Relaxed structures from a DFT study of an O vacancy near the interface of SiO2 on the polar faces of GaN

They can include metastable forms and reference structures, such as a clean host or a free molecule. Learned potentials proposed many of the starting structures, and made any amorphous part.

A reaction's end (Ga79H8N75O73Si33), relaxed in r2SCAN:
268
Lattice="11.4786 0 0 -0.4415 11.4701 0 0.483 -0.349 25.1699" pbc="T T T"
N 2.312 8.864 0.435
N 8.473 7.211 0.497
N 4.598 11.133 0.601
N 9.389 4.197 0.7
N 6.256 4.896 0.742
N 3.232 5.75 0.715
N 0.128 6.496 0.716
N 5.423 8.027 0.682
N 1.893 0.478 0.842
N 1.016 3.483 0.849
N 10.716 9.578 0.825
N 7.725 10.372 0.842
N 10.319 1.204 0.908
N 7.203 1.94 0.896
N 4.116 2.737 0.965
Ga 4.081 9.363 1.215
Ga 8.022 5.448 1.264
Ga 1.889 7.079 1.267
Ga 10.261 7.749 1.253
Ga 7.211 8.56 1.316
Ga 1.036 10.104 1.315
Ga 6.761 0.127 1.387
Ga 3.721 0.898 1.352
Ga 8.982 2.446 1.44
Ga 2.77 4.012 1.435
Ga 11.13 4.755 1.363
Ga 5.006 6.219 1.37
Ga 0.57 1.718 1.502
Ga 5.885 3.201 1.523
Ga 9.46 10.903 1.494
N 10.256 7.785 3.244
N 4.096 9.327 3.218
N 6.754 0.129 3.347
N 3.681 0.898 3.333
N 11.151 4.733 3.322
N 8.063 5.505 3.256
N 4.99 6.266 3.312
N 1.902 7.056 3.251
N 7.195 8.545 3.274
N 1.026 10.079 3.279
N 0.587 1.686 3.422
N 8.956 2.446 3.391
N 5.872 3.199 3.438
N 2.77 3.987 3.369
N 9.422 10.854 3.418
Ga 3.22 5.78 3.949
Ga 0.124 6.532 3.907
Ga 8.511 7.27 3.936
Ga 5.418 8.06 3.921
Ga 2.352 8.825 3.932
Ga 10.747 9.549 3.949
Ga 1.915 0.384 3.97
Ga 10.293 1.177 4.029
Ga 7.194 1.907 4.011
Ga 4.086 2.687 4.003
Ga 1.004 3.482 4
Ga 9.379 4.248 3.964
Ga 6.319 5.006 3.98
Ga 7.64 10.322 3.971
Ga 4.546 11.087 3.963
N 1.897 0.379 5.925
N 7.177 1.914 5.947
N 1 3.461 5.933
N 9.374 4.244 5.916
N 6.306 5.003 5.928
N 3.23 5.765 5.897
N 0.131 6.524 5.882
N 8.508 7.279 5.901
N 5.427 8.053 5.896
N 2.352 8.83 5.897
N 10.752 9.558 5.905
N 7.639 10.324 5.929
N 4.547 11.089 5.929
N 10.291 1.163 5.976
N 4.078 2.692 5.954
Ga 8.942 2.45 6.541
Ga 11.152 4.732 6.533
Ga 1.91 7.041 6.513
Ga 10.273 7.792 6.542
Ga 6.758 0.127 6.573
Ga 3.652 0.891 6.564
Ga 0.599 1.67 6.575
Ga 5.86 3.214 6.554
Ga 2.753 3.995 6.559
Ga 8.057 5.51 6.59
Ga 4.986 6.274 6.572
Ga 7.19 8.548 6.571
Ga 4.112 9.31 6.581
Ga 1.019 10.079 6.586
Ga 9.418 10.818 6.553
N 1.933 7.044 8.444
N 6.765 0.128 8.532
N 3.642 0.89 8.518
N 0.612 1.657 8.536
N 8.924 2.443 8.47
N 5.846 3.216 8.5
N 2.721 4.004 8.501
N 11.145 4.708 8.477
N 4.99 6.267 8.536
N 10.265 7.794 8.498
N 7.198 8.552 8.538
N 9.438 10.802 8.507
N 8.036 5.502 8.554
N 4.123 9.307 8.559
N 1.019 10.083 8.569
Ga 10.272 1.165 9.027
Ga 0.162 6.514 9.005
Ga 7.165 1.938 9.136
Ga 4.051 2.718 9.066
Ga 9.376 4.211 9.127
Ga 4.546 11.122 9.139
Ga 0.98 3.451 9.191
Ga 6.265 4.973 9.227
Ga 3.216 5.766 9.184
Ga 8.511 7.278 9.199
Ga 5.461 8.022 9.211
Ga 2.333 8.79 9.174
Ga 10.751 9.537 9.226
Ga 7.676 10.333 9.178
Ga 1.91 0.383 9.253
N 10.236 1.174 10.906
N 3.986 2.745 10.949
N 0.225 6.514 10.87
N 7.123 1.943 11.087
N 9.358 4.193 11.065
N 3.229 5.756 11.11
N 2.369 8.793 11.138
N 7.741 10.356 11.129
N 4.533 11.139 11.121
N 0.902 3.421 11.215
N 6.215 4.938 11.23
N 8.505 7.261 11.178
N 5.488 8.042 11.229
N 1.929 0.385 11.329
N 10.795 9.478 11.274
Ga 4.133 9.328 11.506
Ga 11.106 4.833 11.599
Ga 6.798 0.148 11.713
Ga 0.436 1.565 11.721
Ga 8.92 2.406 11.67
Ga 5.717 3.108 11.725
Ga 8.009 5.435 11.743
Ga 10.346 7.587 11.671
Ga 9.537 10.898 11.696
Ga 3.749 1.039 11.76
Ga 2.722 3.986 11.798
Ga 1.893 6.981 11.804
Ga 4.929 6.251 11.946
Ga 7.27 8.608 11.901
Ga 1.091 10.013 12.004
O 10.606 6.035 13.048
O 10.949 0.321 13.207
O 4.864 2.029 13.214
H 2.742 3.897 13.319
H 1.653 6.879 13.307
O 8.92 1.981 13.435
O 6.626 -0.186 13.452
O 8.146 5.264 13.536
O 7.4 8.925 13.7
O 4.907 6.325 13.77
O 1.388 9.7 13.775
Si 9.562 5.556 14.209
Si 9.805 0.924 14.266
Si 7.058 10.344 14.421
Si 4.94 2.402 14.822
O 3.258 8.051 14.779
O 8.483 11.114 14.761
O 6.054 3.603 14.879
O 10.127 4.249 14.942
Si 2.377 9.393 15.01
O 3.475 10.607 15.036
Si 3.999 6.641 15.07
O 2.894 5.452 15.234
O 9.56 6.835 15.218
O 3.508 2.894 15.375
O 10.555 1.685 15.481
O 0.994 3.472 15.611
O 5.416 1.166 15.735
O 6.079 10.22 15.725
Si 10.909 3.215 15.904
Si 2.485 4.042 15.906
H 11.423 6.765 15.937
O 7.35 5.825 16.009
Si 4.707 11.054 15.997
Si 6.769 4.291 16.16
Si 8.479 6.938 16.411
O 1.638 9.235 16.442
O 4.812 6.778 16.509
O 0.474 6.351 16.628
O 7.923 3.302 16.696
O 8.175 8.51 16.684
O 10.627 9.536 16.957
H 11.292 5.992 17.232
O 5.625 4.431 17.306
O 10.386 3.416 17.446
O 2.564 4.196 17.491
Si 9.104 9.563 17.527
O 4.223 10.805 17.516
Si 0.615 9.273 17.7
O 8.288 10.96 17.665
Si 5.283 5.936 17.837
O 9.14 6.443 17.816
Si 8.86 3.223 18.025
O 0.982 10.631 18.577
O 6.632 6.429 18.654
O 8.656 1.823 18.779
Si 8.102 0.317 18.937
Si 2.722 4.947 18.896
O 4.077 5.852 18.898
Si 4.942 -0.132 19.018
O 6.508 0.27 19.04
Si 8.163 5.974 19.043
O 8.39 4.367 19.085
O 9.376 9.149 19.076
O 1.476 5.949 19.182
O 4.096 1.236 19.269
Si 1.003 7.5 19.456
O 2.886 3.711 19.921
Si 1.254 -0.15 20.045
O 4.108 10.125 20.042
O 1.68 1.412 20.142
Si 3.146 2.147 20.236
O 2.296 8.187 20.172
O 8.199 11.121 20.32
O 8.637 6.649 20.421
Si 9.461 10.123 20.384
O 11.237 7.3 20.541
O 10.753 11.087 20.478
Si 2.929 9.458 20.95
O 1.771 10.579 21.113
Si 9.793 7.422 21.265
O 9.461 8.992 21.523
O 3.927 2.215 21.653
O 5.347 0.061 22.327
O 3.271 8.94 22.461
Si 4.819 1.503 22.785
O 9.685 6.774 22.782
O 5.748 8.978 23.407
O 6.045 2.258 23.548
O 4.936 4.494 23.495
O 11.072 4.605 23.54
O 1.144 7.654 23.496
O 9.786 2.241 23.613
O 8.379 4.435 23.63
O 2.342 5.049 23.56
O 6.99 6.576 23.636
O 1.123 1.193 23.721
O 7.798 -0.238 23.794
O 4.289 6.927 23.8
O 8.336 8.638 23.841
Si 2.312 8.708 23.769
Ga 5.606 10.722 23.77
O 9.921 10.662 23.825
O 3.698 1.058 23.941
Ga 0.779 5.908 23.925
Si 8.553 7.051 23.916
O 1.66 10.205 23.872
Si 9.804 3.779 24.046
Ga 6.615 4.017 23.959
Ga 10.86 0.903 24.104
Si 3.79 5.397 24.087
Si 5.753 7.573 24.079
Si 2.318 0.288 24.249
Si 8.454 10.177 24.24
H 7.66 1.558 25.04
H 1.509 3.081 24.995
H 11.143 9.35 24.978
H 4.677 2.408 25.119

A reaction's end (Ga79H8N75O73Si33), relaxed in r2SCAN:
268
Lattice="11.4786 0 0 -0.4415 11.4701 0 0.483 -0.349 25.1699" pbc="T T T"
N 2.311 8.863 0.435
N 8.473 7.211 0.497
N 4.597 11.132 0.6
N 9.388 4.196 0.7
N 6.256 4.895 0.742
N 3.231 5.75 0.715
N 0.127 6.496 0.716
N 5.422 8.026 0.682
N 1.892 0.478 0.842
N 1.016 3.483 0.849
N 10.715 9.577 0.825
N 7.725 10.372 0.843
N 10.318 1.204 0.908
N 7.202 1.939 0.896
N 4.116 2.736 0.964
Ga 4.081 9.362 1.214
Ga 8.021 5.447 1.264
Ga 1.889 7.078 1.266
Ga 10.26 7.748 1.253
Ga 7.21 8.56 1.316
Ga 1.035 10.104 1.315
Ga 6.761 0.127 1.387
Ga 3.72 0.897 1.352
Ga 8.981 2.446 1.439
Ga 2.769 4.011 1.435
Ga 11.129 4.754 1.363
Ga 5.006 6.219 1.37
Ga 0.569 1.717 1.502
Ga 5.885 3.201 1.523
Ga 9.459 10.902 1.494
N 10.255 7.784 3.244
N 4.095 9.326 3.218
N 6.754 0.128 3.346
N 3.68 0.898 3.333
N 11.151 4.732 3.321
N 8.063 5.504 3.256
N 4.99 6.265 3.312
N 1.902 7.056 3.25
N 7.195 8.544 3.274
N 1.025 10.079 3.279
N 0.586 1.685 3.422
N 8.955 2.445 3.391
N 5.871 3.199 3.438
N 2.769 3.987 3.369
N 9.422 10.853 3.418
Ga 3.219 5.78 3.949
Ga 0.124 6.531 3.907
Ga 8.51 7.269 3.936
Ga 5.418 8.059 3.921
Ga 2.352 8.825 3.932
Ga 10.747 9.548 3.949
Ga 1.914 0.383 3.969
Ga 10.292 1.177 4.029
Ga 7.193 1.907 4.011
Ga 4.085 2.686 4.003
Ga 1.003 3.481 3.999
Ga 9.378 4.248 3.964
Ga 6.319 5.005 3.98
Ga 7.639 10.322 3.971
Ga 4.546 11.086 3.963
N 1.896 0.379 5.925
N 7.177 1.913 5.947
N 1 3.461 5.932
N 9.374 4.244 5.916
N 6.306 5.003 5.928
N 3.229 5.765 5.897
N 0.13 6.524 5.882
N 8.508 7.278 5.901
N 5.427 8.053 5.896
N 2.352 8.83 5.896
N 10.752 9.558 5.905
N 7.639 10.324 5.928
N 4.546 11.089 5.929
N 10.29 1.162 5.976
N 4.078 2.692 5.954
Ga 8.942 2.45 6.541
Ga 11.151 4.731 6.533
Ga 1.91 7.041 6.512
Ga 10.273 7.792 6.542
Ga 6.757 0.126 6.573
Ga 3.652 0.89 6.563
Ga 0.599 1.67 6.575
Ga 5.86 3.214 6.554
Ga 2.753 3.995 6.559
Ga 8.057 5.509 6.59
Ga 4.985 6.273 6.571
Ga 7.189 8.547 6.571
Ga 4.112 9.31 6.581
Ga 1.019 10.079 6.586
Ga 9.418 10.817 6.553
N 1.932 7.044 8.444
N 6.765 0.127 8.532
N 3.641 0.89 8.518
N 0.612 1.657 8.536
N 8.923 2.442 8.47
N 5.845 3.216 8.5
N 2.721 4.004 8.501
N 11.145 4.707 8.477
N 4.989 6.267 8.536
N 10.265 7.794 8.498
N 7.198 8.551 8.537
N 9.437 10.802 8.506
N 8.036 5.502 8.554
N 4.123 9.306 8.559
N 1.019 10.083 8.569
Ga 10.271 1.164 9.027
Ga 0.162 6.514 9.004
Ga 7.164 1.937 9.136
Ga 4.051 2.718 9.066
Ga 9.375 4.211 9.126
Ga 4.545 11.121 9.138
Ga 0.98 3.451 9.19
Ga 6.264 4.973 9.227
Ga 3.216 5.766 9.183
Ga 8.511 7.278 9.198
Ga 5.461 8.021 9.211
Ga 2.333 8.79 9.174
Ga 10.751 9.536 9.226
Ga 7.676 10.332 9.178
Ga 1.91 0.382 9.252
N 10.236 1.173 10.906
N 3.986 2.745 10.949
N 0.225 6.514 10.87
N 7.123 1.943 11.087
N 9.358 4.193 11.065
N 3.229 5.756 11.109
N 2.369 8.793 11.138
N 7.741 10.356 11.129
N 4.533 11.139 11.121
N 0.902 3.421 11.214
N 6.215 4.937 11.23
N 8.505 7.261 11.178
N 5.488 8.042 11.229
N 1.929 0.384 11.329
N 10.795 9.477 11.274
Ga 4.132 9.328 11.506
Ga 11.106 4.833 11.598
Ga 6.798 0.148 11.713
Ga 0.436 1.565 11.72
Ga 8.92 2.406 11.67
Ga 5.717 3.107 11.725
Ga 8.009 5.436 11.743
Ga 10.346 7.587 11.671
Ga 9.537 10.897 11.696
Ga 3.749 1.039 11.76
Ga 2.722 3.986 11.798
Ga 1.893 6.981 11.803
Ga 4.928 6.252 11.945
Ga 7.27 8.607 11.901
Ga 1.091 10.013 12.004
O 10.607 6.035 13.048
O 10.949 0.32 13.207
O 4.864 2.03 13.214
H 2.742 3.896 13.319
H 1.654 6.876 13.306
O 8.922 1.982 13.435
O 6.627 -0.184 13.452
O 8.146 5.266 13.536
O 7.4 8.926 13.699
O 4.907 6.326 13.769
O 1.389 9.699 13.775
Si 9.563 5.556 14.209
Si 9.806 0.924 14.265
Si 7.059 10.345 14.42
Si 4.941 2.403 14.822
O 3.261 8.053 14.783
O 8.484 11.115 14.761
O 6.056 3.604 14.88
O 10.127 4.25 14.942
Si 2.378 9.394 15.011
O 3.475 10.609 15.036
Si 4.001 6.642 15.071
O 2.895 5.454 15.234
O 9.562 6.836 15.219
O 3.509 2.896 15.376
O 10.558 1.686 15.48
O 0.995 3.475 15.611
O 5.417 1.168 15.735
O 6.08 10.221 15.724
Si 10.911 3.216 15.904
Si 2.486 4.044 15.907
H 11.434 6.768 15.931
O 7.353 5.824 16.011
Si 4.708 11.056 15.997
Si 6.77 4.29 16.161
Si 8.48 6.938 16.412
O 1.638 9.238 16.443
O 4.815 6.776 16.509
O 0.474 6.354 16.631
O 7.924 3.3 16.697
O 8.177 8.51 16.686
O 10.629 9.537 16.958
H 11.28 6.001 17.227
O 5.628 4.43 17.308
O 10.387 3.416 17.446
O 2.566 4.198 17.491
Si 9.106 9.563 17.528
O 4.226 10.806 17.516
Si 0.617 9.273 17.701
O 8.288 10.959 17.666
Si 5.286 5.935 17.838
O 9.143 6.443 17.816
Si 8.862 3.222 18.025
O 0.983 10.632 18.578
O 6.635 6.429 18.654
O 8.659 1.823 18.78
Si 8.104 0.317 18.938
Si 2.724 4.949 18.897
O 4.079 5.852 18.899
Si 4.944 -0.131 19.018
O 6.509 0.272 19.042
Si 8.165 5.974 19.044
O 8.392 4.367 19.085
O 9.379 9.149 19.077
O 1.478 5.95 19.184
O 4.097 1.236 19.269
Si 1.004 7.501 19.458
O 2.888 3.711 19.921
Si 1.255 -0.149 20.046
O 4.11 10.124 20.042
O 1.681 1.413 20.142
Si 3.147 2.147 20.236
O 2.297 8.189 20.174
O 8.201 11.121 20.321
O 8.639 6.649 20.421
Si 9.463 10.123 20.386
O 11.238 7.299 20.542
O 10.755 11.087 20.481
Si 2.931 9.46 20.951
O 1.774 10.582 21.114
Si 9.795 7.421 21.267
O 9.462 8.992 21.524
O 3.928 2.216 21.653
O 5.346 0.061 22.326
O 3.273 8.942 22.462
Si 4.818 1.502 22.786
O 9.686 6.773 22.783
O 5.749 8.977 23.407
O 6.044 2.257 23.549
O 4.936 4.493 23.495
O 11.072 4.604 23.54
O 1.145 7.653 23.496
O 9.785 2.24 23.613
O 8.378 4.435 23.63
O 2.341 5.048 23.559
O 6.99 6.575 23.636
O 1.121 1.193 23.721
O 7.798 -0.239 23.794
O 4.289 6.926 23.799
O 8.336 8.638 23.841
Si 2.311 8.708 23.77
Ga 5.606 10.721 23.77
O 9.92 10.662 23.825
O 3.696 1.056 23.94
Ga 0.778 5.908 23.925
Si 8.553 7.05 23.916
O 1.657 10.204 23.873
Si 9.803 3.779 24.045
Ga 6.615 4.016 23.959
Ga 10.859 0.903 24.104
Si 3.79 5.397 24.087
Si 5.753 7.572 24.079
Si 2.316 0.287 24.249
Si 8.453 10.176 24.24
H 7.659 1.557 25.04
H 1.508 3.079 24.995
H 11.142 9.349 24.978
H 4.677 2.408 25.119

A reaction's end (Ga79H8N75O73Si33), relaxed in r2SCAN:
268
Lattice="11.4786 0 0 -0.4415 11.4701 0 0.483 -0.349 25.1699" pbc="T T T"
N 2.312 8.859 0.432
N 8.472 7.209 0.496
N 4.596 11.13 0.601
N 9.387 4.194 0.701
N 6.255 4.894 0.741
N 3.23 5.747 0.716
N 0.126 6.493 0.716
N 5.422 8.024 0.681
N 1.893 0.476 0.841
N 1.015 3.481 0.849
N 10.715 9.576 0.824
N 7.724 10.37 0.843
N 10.318 1.201 0.907
N 7.201 1.937 0.896
N 4.115 2.735 0.965
Ga 4.08 9.36 1.212
Ga 8.021 5.446 1.263
Ga 1.887 7.076 1.265
Ga 10.26 7.746 1.252
Ga 7.21 8.557 1.315
Ga 1.037 10.101 1.311
Ga 6.76 0.125 1.386
Ga 3.72 0.895 1.351
Ga 8.981 2.443 1.438
Ga 2.768 4.009 1.435
Ga 11.128 4.752 1.362
Ga 5.005 6.217 1.369
Ga 0.569 1.715 1.5
Ga 5.884 3.2 1.523
Ga 9.459 10.9 1.493
N 10.254 7.783 3.244
N 4.094 9.326 3.218
N 6.753 0.127 3.347
N 3.68 0.897 3.333
N 11.15 4.731 3.321
N 8.062 5.503 3.256
N 4.989 6.264 3.312
N 1.901 7.055 3.25
N 7.194 8.543 3.274
N 1.025 10.078 3.278
N 0.586 1.684 3.421
N 8.954 2.444 3.391
N 5.87 3.198 3.438
N 2.769 3.986 3.37
N 9.421 10.852 3.418
Ga 3.218 5.779 3.949
Ga 0.123 6.531 3.906
Ga 8.51 7.269 3.935
Ga 5.417 8.058 3.92
Ga 2.351 8.824 3.93
Ga 10.746 9.547 3.947
Ga 1.913 0.382 3.968
Ga 10.291 1.176 4.027
Ga 7.193 1.906 4.01
Ga 4.085 2.686 4.002
Ga 1.002 3.481 3.999
Ga 9.378 4.247 3.963
Ga 6.318 5.005 3.979
Ga 7.639 10.321 3.97
Ga 4.545 11.085 3.961
N 1.896 0.379 5.925
N 7.176 1.914 5.947
N 0.999 3.461 5.932
N 9.373 4.245 5.916
N 6.305 5.003 5.928
N 3.228 5.765 5.898
N 0.129 6.524 5.882
N 8.508 7.279 5.902
N 5.426 8.053 5.896
N 2.351 8.83 5.897
N 10.751 9.558 5.905
N 7.638 10.324 5.928
N 4.546 11.089 5.929
N 10.289 1.163 5.976
N 4.077 2.692 5.955
Ga 8.941 2.451 6.54
Ga 11.15 4.732 6.533
Ga 1.908 7.041 6.512
Ga 10.272 7.792 6.542
Ga 6.757 0.127 6.571
Ga 3.651 0.891 6.562
Ga 0.598 1.671 6.574
Ga 5.859 3.215 6.554
Ga 2.752 3.995 6.558
Ga 8.056 5.51 6.59
Ga 4.985 6.274 6.571
Ga 7.189 8.548 6.571
Ga 4.111 9.31 6.58
Ga 1.018 10.08 6.584
Ga 9.417 10.818 6.552
N 1.93 7.045 8.445
N 6.765 0.13 8.531
N 3.641 0.892 8.518
N 0.611 1.659 8.535
N 8.923 2.445 8.469
N 5.845 3.218 8.501
N 2.72 4.006 8.501
N 11.144 4.71 8.479
N 4.988 6.269 8.536
N 10.264 7.795 8.5
N 7.197 8.552 8.539
N 9.437 10.803 8.505
N 8.035 5.503 8.555
N 4.122 9.308 8.56
N 1.018 10.085 8.568
Ga 10.271 1.166 9.025
Ga 0.16 6.515 9.008
Ga 7.165 1.94 9.134
Ga 4.05 2.72 9.065
Ga 9.375 4.213 9.127
Ga 4.546 11.124 9.136
Ga 0.978 3.453 9.192
Ga 6.263 4.975 9.228
Ga 3.215 5.767 9.182
Ga 8.511 7.279 9.2
Ga 5.461 8.023 9.211
Ga 2.332 8.792 9.171
Ga 10.75 9.538 9.225
Ga 7.675 10.334 9.176
Ga 1.909 0.385 9.251
N 10.235 1.176 10.903
N 3.984 2.749 10.949
N 0.222 6.516 10.875
N 7.124 1.947 11.085
N 9.357 4.197 11.065
N 3.227 5.759 11.108
N 2.369 8.796 11.136
N 7.741 10.359 11.127
N 4.535 11.143 11.121
N 0.9 3.423 11.218
N 6.213 4.942 11.234
N 8.504 7.263 11.18
N 5.487 8.044 11.233
N 1.929 0.388 11.326
N 10.794 9.48 11.276
Ga 4.132 9.333 11.502
Ga 11.103 4.835 11.606
Ga 6.8 0.152 11.712
Ga 0.434 1.565 11.724
Ga 8.92 2.409 11.668
Ga 5.718 3.11 11.722
Ga 8.009 5.438 11.746
Ga 10.343 7.59 11.675
Ga 9.537 10.902 11.694
Ga 3.748 1.041 11.755
Ga 2.72 3.989 11.797
Ga 1.891 6.985 11.798
Ga 4.924 6.255 11.947
Ga 7.271 8.612 11.901
Ga 1.091 10.018 12.001
O 10.604 6.035 13.06
O 10.962 0.333 13.201
O 4.873 2.034 13.209
H 2.741 3.918 13.32
H 1.658 6.887 13.303
O 8.932 1.992 13.434
O 6.642 -0.168 13.455
O 8.144 5.261 13.538
O 7.401 8.934 13.698
O 4.873 6.332 13.777
O 1.398 9.708 13.77
Si 9.555 5.56 14.221
Si 9.82 0.936 14.264
Si 7.072 10.356 14.42
Si 4.953 2.405 14.814
O 3.212 8.039 14.841
O 8.501 11.121 14.754
O 6.059 3.61 14.882
O 10.119 4.265 14.973
Si 2.377 9.424 15.017
O 3.512 10.603 14.998
Si 3.995 6.646 15.093
O 9.532 6.853 15.216
O 2.857 5.47 15.274
O 3.513 2.9 15.353
O 10.572 1.698 15.473
O 0.989 3.498 15.632
O 5.421 1.175 15.735
O 6.097 10.234 15.726
H 1.253 6.536 15.755
Si 10.902 3.227 15.929
Si 2.492 4.021 15.92
H 11.248 6.923 15.869
O 7.344 5.822 16.017
Si 4.72 11.06 15.989
Si 6.771 4.288 16.172
O 0.532 6.637 16.388
Si 8.468 6.939 16.429
O 4.809 6.764 16.526
O 1.646 9.355 16.453
O 7.921 3.296 16.707
O 8.157 8.513 16.695
O 10.608 9.535 16.936
O 5.621 4.419 17.312
O 10.38 3.378 17.469
O 2.595 4.168 17.5
Si 9.094 9.566 17.529
O 4.214 10.81 17.5
Si 0.595 9.281 17.687
O 8.273 10.961 17.671
O 9.124 6.452 17.828
Si 5.281 5.919 17.857
Si 8.854 3.213 18.043
O 0.924 10.629 18.599
O 6.622 6.417 18.672
O 8.629 1.818 18.801
Si 8.08 0.31 18.946
Si 2.711 4.938 18.904
O 4.072 5.835 18.914
Si 4.918 -0.133 19.008
O 6.484 0.264 19.043
O 8.384 4.363 19.096
O 1.468 5.948 19.137
Si 8.16 5.97 19.051
O 9.389 9.163 19.077
O 4.07 1.235 19.258
Si 0.977 7.489 19.421
O 2.855 3.706 19.937
O 4.075 10.124 20.028
Si 1.222 -0.154 20.066
O 2.269 8.18 20.145
O 1.666 1.404 20.165
Si 3.129 2.141 20.24
O 8.171 11.104 20.327
O 8.624 6.646 20.432
Si 9.447 10.125 20.395
O 11.226 7.289 20.526
O 10.723 11.107 20.518
Si 2.901 9.443 20.934
O 1.744 10.561 21.121
Si 9.79 7.415 21.262
O 9.454 8.985 21.524
O 3.931 2.211 21.647
O 5.341 0.056 22.327
O 3.259 8.919 22.441
Si 4.819 1.5 22.782
O 9.688 6.772 22.784
O 5.738 8.975 23.408
O 6.047 2.254 23.544
O 4.932 4.486 23.498
O 11.072 4.599 23.541
O 1.135 7.653 23.5
O 9.783 2.236 23.616
O 8.378 4.433 23.631
O 2.338 5.048 23.561
O 6.988 6.572 23.635
O 1.121 1.187 23.721
O 7.796 -0.243 23.794
O 4.287 6.922 23.8
O 8.329 8.634 23.843
Si 2.311 8.702 23.761
Ga 5.604 10.719 23.769
O 9.919 10.656 23.827
O 3.696 1.063 23.939
Ga 0.774 5.906 23.924
Si 8.552 7.047 23.914
O 1.672 10.203 23.87
Si 9.802 3.775 24.046
Ga 6.614 4.013 23.957
Ga 10.858 0.898 24.102
Si 3.788 5.393 24.088
Si 5.752 7.569 24.078
Si 2.32 0.286 24.247
Si 8.451 10.172 24.241
H 7.658 1.555 25.039
H 1.508 3.079 24.995
H 11.142 9.346 24.977
H 4.674 2.406 25.119
